Relaxed structures: PtAl with Pd on 1 of 12 Pt sites and Ga on 3 of 12 Al sites

The cell and atoms relaxed within their starting symmetry. The learned potential PET-MAD chose the sites of any additives.

The crystal (Al9Ga3PdPt11), relaxed in r2SCAN:
{"group": "P3", "cell": {"a": 6.908, "c": 8.469}, "sites": [["Al", "1a", 0, 0, 0.8447], ["Al", "1b", "1/3", "2/3", 0.5094], ["Al", "1c", "2/3", "1/3", 0.1777], ["Al", "3d", 0.1039, 0.3977, 0.0499], ["Al", "3d", 0.4369, 0.0628, 0.7204], ["Ga", "3d", 0.2764, 0.0441, 0.3858], ["Pd", "1a", 0, 0, 0.1495], ["Pt", "1b", "1/3", "2/3", 0.8191], ["Pt", "1c", "2/3", "1/3", 0.4919], ["Pt", "3d", 0.0393, 0.7684, 0.6178], ["Pt", "3d", 0.0677, 0.6361, 0.279], ["Pt", "3d", 0.3952, 0.2915, 0.9495]]}
